Relaxed crystal structures

La2NbO5 (Pnma), relaxed in HSE06:
{"group": "Pnma", "cell": {"a": 11.139, "b": 3.942, "c": 11.768}, "sites": [["La", "4c", 0.1149, 0.25, 0.2265], ["La", "4c", 0.1335, 0.25, 0.5614], ["Nb", "4c", 0.1731, 0.25, 0.8838], ["O", "4c", 0.0154, 0.25, 0.8368], ["O", "4c", 0.2315, 0.25, 0.0448], ["O", "4c", 0.2637, 0.25, 0.3869], ["O", "4c", 0.2643, 0.25, 0.7361], ["O", "4c", 0.4967, 0.25, 0.102]]}

La2NbO5 (C2/m), relaxed in HSE06:
{"group": "C2/m", "cell": {"a": 12.281, "b": 6.045, "c": 9.347, "beta": 135.33}, "sites": [["La", "4i", 0.8949, 0, 0.2307], ["La", "4i", 0.6683, 0, 0.5289], ["Nb", "4g", 0, 0.2329, 0], ["O", "8j", 0.0911, 0.2285, 0.279], ["O", "4i", 0.1707, 0, 0.091], ["O", "4i", 0.6407, 0, 0.0712], ["O", "4h", 0, 0.2472, 0.5]]}

SnNbO4 (Cm), relaxed in HSE06:
{"group": "Cm", "cell": {"a": 13.175, "b": 3.824, "c": 6.257, "beta": 92.61}, "sites": [["Sn", "2a", 0, 0, 0], ["Sn", "2a", 0.4263, 0, 0.5121], ["Nb", "2a", 0.1415, 0, 0.5001], ["Nb", "2a", 0.2811, 0, 0.9701], ["O", "2a", 0.1373, 0, 0.8237], ["O", "2a", 0.1881, 0, 0.2234], ["O", "2a", 0.28, 0, 0.6092], ["O", "2a", 0.3789, 0, 0.2087], ["O", "2a", 0.4399, 0, 0.8359], ["O", "2a", 0.5986, 0, 0.4831], ["O", "2a", 0.7947, 0, 0.9342], ["O", "2a", 0.9773, 0, 0.5143]]}

SnNbO4 (C2/c), relaxed in HSE06:
{"group": "C2/c", "cell": {"a": 9.795, "b": 11.89, "c": 5.253, "beta": 92.32}, "sites": [["Sn", "4e", 0, 0.6149, 0.25], ["Sn", "4e", 0, 0.1731, 0.25], ["Nb", "8f", 0.262, 0.411, 0.2232], ["O", "8f", 0.1351, 0.0635, 0.0934], ["O", "8f", 0.1446, 0.4756, 0.4818], ["O", "8f", 0.1324, 0.3018, 0.1385], ["O", "8f", 0.1151, 0.1722, 0.5822]]}

YNbO4 (I41/a), no spin, relaxed in HSE06:
{"group": "I4_1/a", "origin": 2, "cell": {"a": 5.187, "c": 10.981}, "sites": [["Y", "4b", 0, 0.25, 0.625], ["Nb", "4a", 0, 0.25, 0.125], ["O", "16f", 0.1755, 0, 0.2139]]}
